Relaxed structures: I-42d AgGaS2(101) on F-43m ZnSe(110)

2 cells of AgGaS2(101) on 3 of ZnSe(110), with [010] along [001]; the film is strained by +1.5% and −1.6% in the plane and +0.3% along its normal. The learned potential PET-MAD placed the film on the substrate, for up to three pairs of terminations. DFT then relaxed up to 6 Å on each side of the interface, with the rest of the substrate held and the rest of the film rigid, and the same atoms of each slab alone.

The interface (20 Ag, 20 Ga, 40 S, 30 Se and 30 Zn atoms), relaxed in r2SCAN+rVV10:
140
Lattice="0 5.6447 0 -11.9743 0 0 0 0 57.6" pbc="T T F"
Se -7.986 4.357 6.828
Se -3.995 4.357 6.828
Se -0.003 4.357 6.828
Zn -9.983 3.236 7.461
Zn -5.992 3.236 7.461
Zn -2 3.236 7.461
Zn -7.982 5.633 8.897
Zn -3.991 5.633 8.897
Zn 0.001 5.633 8.897
Se -9.979 1.408 8.998
Se -5.988 1.408 8.998
Se -1.996 1.408 8.998
Zn -9.977 2.833 10.997
Zn -5.986 2.833 10.997
Zn -1.994 2.833 10.997
Se -7.982 4.252 10.953
Se -3.991 4.252 10.953
Se 0 4.252 10.953
Zn -7.983 0 12.966
Zn -3.991 0 12.966
Zn 0 0 12.966
Se -9.979 1.411 12.966
Se -5.987 1.411 12.966
Se -1.996 1.411 12.966
Zn -9.979 2.822 14.962
Zn -5.987 2.822 14.962
Zn -1.996 2.822 14.962
Se -7.983 4.234 14.962
Se -3.991 4.234 14.962
Se 0 4.234 14.962
Zn -7.983 0 16.958
Zn -3.991 0 16.958
Zn 0 0 16.958
Se -9.979 1.411 16.958
Se -5.987 1.411 16.958
Se -1.996 1.411 16.958
Zn -9.979 2.822 18.953
Zn -5.987 2.822 18.953
Zn -1.996 2.822 18.953
Se -7.983 4.234 18.953
Se -3.991 4.234 18.953
Se 0 4.234 18.953
Zn -11.943 0.049 20.887
Se -2.028 1.375 20.889
Se -9.95 1.418 20.957
Se -5.991 1.429 20.968
Zn -7.965 5.62 20.984
Zn -4.047 5.611 20.993
Zn -2.087 2.957 22.713
Se -11.959 4.19 22.811
Zn -9.938 2.766 23.013
Zn -5.978 2.759 23.043
Se -7.974 4.17 22.977
Se -4.036 4.326 23.091
Zn -0.041 0.308 24.367
Se -1.895 1.719 24.747
Se -9.992 1.303 24.979
Se -6.052 1.282 24.982
Zn -3.856 0.33 25.057
Zn -8.061 5.428 25.069
Ag -1.783 3.56 26.511
S -8.877 3.981 26.827
Ag -7.254 2.219 27.073
S -3.082 5.507 27.253
Ag -10.556 1.874 27.492
Ag -5.039 4.413 28.293
S -0.697 2.717 28.643
S -6.857 0.336 28.659
Ga -2.487 1.265 28.962
Ga -8.596 4.55 28.982
S -10.496 0.018 29.545
S -4.29 2.562 29.657
Ga -0.233 4.306 30.257
Ga -6.241 1.635 30.384
S -8.011 3.062 30.669
S -1.974 0.019 30.783
Ag -9.893 1.51 31.503
Ag -3.961 4.288 31.497
S -5.753 0.329 32.172
S -11.741 3.151 32.172
Ag -1.629 1.551 32.794
Ag -7.616 4.373 32.794
S -9.567 0.122 33.62
S -3.579 2.945 33.62
Ga -5.325 1.54 34.057
Ga -11.312 4.362 34.057
S -7.166 2.737 34.685
S -1.179 5.56 34.685
Ga -9.007 1.54 35.313
Ga -3.02 4.362 35.313
S -4.766 0.12 35.749
S -10.753 2.942 35.749
Ag -0.73 1.552 36.573
Ag -6.717 4.375 36.573
S -8.582 0.329 37.198
S -2.594 3.151 37.198
Ag -4.457 1.551 37.82
Ag -10.444 4.373 37.82
S -0.42 0.122 38.646
S -6.408 2.945 38.646
Ga -8.153 1.54 39.083
Ga -2.166 4.362 39.083
S -9.994 2.737 39.711
S -4.007 5.56 39.711
Ga -11.835 1.54 40.339
Ga -5.848 4.362 40.339
S -7.594 0.12 40.775
S -1.607 2.942 40.775
Ag -3.558 1.552 41.6
Ag -9.545 4.375 41.6
S -11.409 0.329 42.224
S -5.422 3.151 42.224
Ag -7.285 1.551 42.847
Ag -1.298 4.373 42.847
S -3.248 0.122 43.672
S -9.235 2.945 43.672
Ga -10.981 1.54 44.109
Ga -4.993 4.362 44.109
S -0.848 2.737 44.737
S -6.835 5.56 44.737
Ga -2.689 1.54 45.365
Ga -8.676 4.362 45.365
S -10.422 0.12 45.801
S -4.435 2.942 45.801
Ag -6.399 1.57 46.65
Ag -0.412 4.392 46.65
S -2.264 0.356 47.259
S -8.251 3.178 47.259
Ag -9.947 1.405 47.931
Ag -3.96 4.227 47.931
S -5.973 0.008 48.617
S -11.96 2.83 48.617
Ga -1.842 1.533 49.2
Ga -7.829 4.355 49.2
Ga -5.578 1.878 49.753
Ga -11.565 4.701 49.753
S -3.566 2.793 49.98
S -9.553 5.615 49.98
S -1.24 0.053 50.777
S -7.227 2.875 50.777

The strained slab of I-42d AgGaS2(101) alone (20 Ag, 20 Ga and 40 S atoms), relaxed in r2SCAN+rVV10:
80
Lattice="0 5.6447 0 -11.9743 0 0 0 0 38.4" pbc="T T F"
S -3.1 0.7 7.263
S -9.087 3.521 7.262
Ag -7.686 1.684 7.673
Ag -1.698 4.507 7.673
Ag -10.427 1.798 8.467
Ag -4.439 4.621 8.468
S -6.706 0.013 9.014
S -0.719 2.836 9.014
Ga -2.576 1.46 9.298
Ga -8.564 4.282 9.298
S -4.373 2.712 10.036
S -10.361 5.534 10.036
Ga -6.233 1.537 10.67
Ga -0.246 4.359 10.67
S -1.975 0.131 11.085
S -7.963 2.953 11.085
Ag -9.894 1.538 11.91
Ag -3.907 4.361 11.91
S -5.771 0.327 12.544
S -11.758 3.149 12.544
Ag -1.646 1.548 13.166
Ag -7.633 4.371 13.166
S -9.584 0.12 13.992
S -3.597 2.943 13.992
Ga -5.342 1.538 14.429
Ga -11.329 4.36 14.429
S -7.183 2.735 15.056
S -1.196 5.558 15.056
Ga -9.024 1.538 15.685
Ga -3.037 4.36 15.685
S -4.783 0.118 16.121
S -10.771 2.94 16.121
Ag -0.747 1.55 16.945
Ag -6.734 4.372 16.945
S -8.599 0.327 17.57
S -2.611 3.149 17.57
Ag -4.474 1.548 18.192
Ag -10.461 4.371 18.192
S -0.437 0.12 19.018
S -6.425 2.943 19.018
Ga -8.17 1.538 19.455
Ga -2.183 4.36 19.455
S -10.011 2.735 20.083
S -4.024 5.558 20.083
Ga -11.852 1.538 20.711
Ga -5.865 4.36 20.711
S -7.611 0.118 21.147
S -1.624 2.94 21.147
Ag -3.575 1.55 21.971
Ag -9.562 4.372 21.971
S -11.427 0.327 22.596
S -5.439 3.149 22.596
Ag -7.302 1.548 23.218
Ag -1.315 4.371 23.218
S -3.265 0.12 24.044
S -9.252 2.943 24.044
Ga -10.998 1.538 24.481
Ga -5.011 4.36 24.481
S -0.865 2.735 25.109
S -6.852 5.558 25.109
Ga -2.706 1.538 25.737
Ga -8.693 4.36 25.737
S -10.439 0.118 26.173
S -4.452 2.94 26.173
Ag -6.416 1.568 27.021
Ag -0.429 4.39 27.021
S -2.281 0.354 27.63
S -8.268 3.176 27.63
Ag -9.964 1.403 28.303
Ag -3.977 4.225 28.303
S -5.99 0.006 28.989
S -0.003 2.828 28.989
Ga -1.859 1.531 29.572
Ga -7.846 4.353 29.572
Ga -5.595 1.876 30.125
Ga -11.582 4.699 30.125
S -3.583 2.791 30.351
S -9.57 5.613 30.351
S -1.257 0.05 31.149
S -7.244 2.873 31.149

The interface (20 Ag, 20 Ga, 40 S, 30 Se and 30 Zn atoms), relaxed in r2SCAN+rVV10:
140
Lattice="0 5.6447 0 -11.9743 0 0 0 0 57.6" pbc="T T F"
Se -7.986 4.357 6.812
Se -3.995 4.357 6.812
Se -0.003 4.357 6.812
Zn -9.983 3.236 7.445
Zn -5.992 3.236 7.445
Zn -2 3.236 7.445
Zn -7.982 5.633 8.881
Zn -3.991 5.633 8.881
Zn 0.001 5.633 8.881
Se -9.979 1.408 8.982
Se -5.988 1.408 8.982
Se -1.996 1.408 8.982
Se -7.982 4.252 10.937
Se -3.991 4.252 10.937
Se 0 4.252 10.937
Zn -9.977 2.833 10.981
Zn -5.986 2.833 10.981
Zn -1.994 2.833 10.981
Zn -7.983 0 12.95
Zn -3.991 0 12.95
Zn 0 0 12.95
Se -9.979 1.411 12.95
Se -5.987 1.411 12.95
Se -1.996 1.411 12.95
Zn -9.979 2.822 14.946
Zn -5.987 2.822 14.946
Zn -1.996 2.822 14.946
Se -7.983 4.234 14.946
Se -3.991 4.234 14.946
Se 0 4.234 14.946
Zn -7.983 0 16.942
Zn -3.991 0 16.942
Zn 0 0 16.942
Se -9.979 1.411 16.942
Se -5.987 1.411 16.942
Se -1.996 1.411 16.942
Zn -9.979 2.822 18.938
Zn -5.987 2.822 18.938
Zn -1.996 2.822 18.938
Se -7.983 4.234 18.938
Se -3.991 4.234 18.938
Se 0 4.234 18.938
Zn -11.966 0.021 20.89
Zn -4.019 0.009 20.923
Se -9.941 1.402 20.915
Se -2.003 1.382 20.88
Se -6.008 1.433 20.995
Zn -7.953 5.603 20.985
Zn -9.939 2.9 22.841
Se -3.995 4.137 22.846
Se -0.027 4.196 22.824
Zn -2.034 2.709 22.918
Zn -5.982 2.777 23.071
Se -7.936 4.308 23.108
Zn -11.925 0.377 24.344
Se -1.99 1.381 24.908
Se -10.094 1.757 24.919
Zn -3.731 5.388 24.868
Zn -8.183 0.33 24.959
Se -5.8 1.191 25.056
S -3.373 3.806 26.633
Ga -4.993 2.241 27.124
S -8.686 0.051 27.368
S -0.584 0.327 27.762
S -6.769 3.322 27.945
Ga -10.641 4.94 28.088
Ga -2.56 4.947 28.42
Ga -8.371 1.939 28.622
S -4.193 0.862 28.811
S -10.365 3.018 29.123
Ag -5.974 4.962 29.726
Ag -0.648 1.878 29.792
S -2.186 3.747 30.356
S -7.997 0.726 30.525
Ag -9.921 4.761 30.935
Ag -3.986 2.006 31.046
S -5.886 3.471 31.849
S -11.834 0.589 31.853
Ga -7.602 2.033 32.302
Ga -1.615 4.856 32.302
S -3.457 0.409 32.929
S -9.444 3.231 32.929
Ga -11.285 2.033 33.558
Ga -5.298 4.856 33.558
S -7.044 0.613 33.994
S -1.057 3.436 33.994
Ag -3.008 2.046 34.818
Ag -8.995 4.868 34.818
S -10.859 0.822 35.443
S -4.872 3.645 35.443
Ag -6.735 2.044 36.065
Ag -0.748 4.866 36.065
S -2.698 0.616 36.891
S -8.685 3.438 36.891
Ga -10.43 2.033 37.328
Ga -4.443 4.856 37.328
S -6.285 0.409 37.956
S -0.298 3.231 37.956
Ga -2.139 2.033 38.584
Ga -8.126 4.856 38.584
S -9.872 0.613 39.02
S -3.885 3.436 39.02
Ag -5.836 2.046 39.844
Ag -11.823 4.868 39.844
S -1.713 0.822 40.469
S -7.7 3.645 40.469
Ag -9.563 2.044 41.091
Ag -3.575 4.866 41.091
S -5.526 0.616 41.917
S -11.513 3.438 41.917
Ga -1.284 2.033 42.354
Ga -7.271 4.856 42.354
S -9.113 0.409 42.981
S -3.126 3.231 42.981
Ga -4.967 2.033 43.61
Ga -10.954 4.856 43.61
S -0.726 0.613 44.046
S -6.713 3.436 44.046
Ag -8.664 2.046 44.87
Ag -2.677 4.868 44.87
S -4.541 0.822 45.495
S -10.528 3.645 45.495
Ag -0.41 2.03 46.125
Ag -6.397 4.852 46.125
S -8.328 0.621 46.947
S -2.341 3.444 46.947
Ga -4.079 2.035 47.367
Ga -10.066 4.857 47.367
S -11.928 0.387 48.007
S -5.941 3.209 48.007
Ga -7.738 1.958 48.741
Ga -1.75 4.781 48.741
S -3.62 0.496 49.018
S -9.607 3.319 49.018
Ag -11.893 2.323 49.562
Ag -5.905 5.145 49.562
Ag -2.655 2.204 50.323
Ag -8.643 5.027 50.323
S -7.243 1.204 50.791
S -1.256 4.026 50.791

The strained slab of I-42d AgGaS2(101) alone (20 Ag, 20 Ga and 40 S atoms), relaxed in r2SCAN+rVV10:
80
Lattice="0 5.6447 0 -11.9743 0 0 0 0 38.4" pbc="T T F"
S -9.078 0.53 7.251
S -3.091 3.352 7.25
S -0.764 0.439 8.039
S -6.75 3.261 8.04
Ga -4.74 2.351 8.27
Ga -10.727 5.173 8.27
Ga -8.471 2.005 8.829
Ga -2.484 4.827 8.829
S -4.334 0.487 9.416
S -10.321 3.309 9.416
Ag -0.361 1.873 10.084
Ag -6.348 4.695 10.084
S -8.038 0.828 10.768
S -2.051 3.651 10.768
Ag -3.906 2.045 11.382
Ag -9.893 4.867 11.382
S -11.859 0.596 12.22
S -5.872 3.418 12.22
Ga -7.61 2.014 12.661
Ga -1.623 4.837 12.661
S -3.465 0.39 13.288
S -9.452 3.212 13.288
Ga -11.293 2.014 13.917
Ga -5.305 4.837 13.917
S -7.052 0.594 14.353
S -1.064 3.417 14.353
Ag -3.015 2.027 15.177
Ag -9.002 4.849 15.177
S -10.867 0.804 15.802
S -4.88 3.626 15.802
Ag -6.742 2.025 16.424
Ag -0.755 4.847 16.424
S -2.706 0.597 17.25
S -8.693 3.419 17.25
Ga -10.438 2.014 17.687
Ga -4.451 4.837 17.687
S -6.292 0.39 18.314
S -0.305 3.212 18.314
Ga -2.146 2.014 18.943
Ga -8.133 4.837 18.943
S -9.879 0.594 19.379
S -3.892 3.417 19.379
Ag -5.843 2.027 20.203
Ag -11.83 4.849 20.203
S -1.72 0.804 20.828
S -7.708 3.626 20.828
Ag -9.57 2.025 21.45
Ag -3.583 4.847 21.45
S -5.534 0.597 22.276
S -11.521 3.419 22.276
Ga -1.292 2.014 22.713
Ga -7.279 4.837 22.713
S -9.12 0.39 23.34
S -3.133 3.212 23.34
Ga -4.974 2.014 23.969
Ga -10.961 4.837 23.969
S -0.733 0.594 24.405
S -6.72 3.417 24.405
Ag -8.671 2.027 25.229
Ag -2.684 4.849 25.229
S -4.548 0.804 25.854
S -10.535 3.626 25.854
Ag -0.418 2.011 26.483
Ag -6.405 4.833 26.483
S -8.335 0.602 27.306
S -2.348 3.425 27.306
Ga -4.087 2.016 27.726
Ga -10.074 4.838 27.726
S -11.936 0.368 28.366
S -5.949 3.19 28.366
Ga -7.745 1.94 29.1
Ga -1.758 4.762 29.1
S -3.628 0.478 29.377
S -9.615 3.3 29.377
Ag -11.9 2.304 29.921
Ag -5.913 5.126 29.921
Ag -2.663 2.185 30.681
Ag -8.65 5.008 30.681
S -7.25 1.185 31.15
S -1.263 4.007 31.15
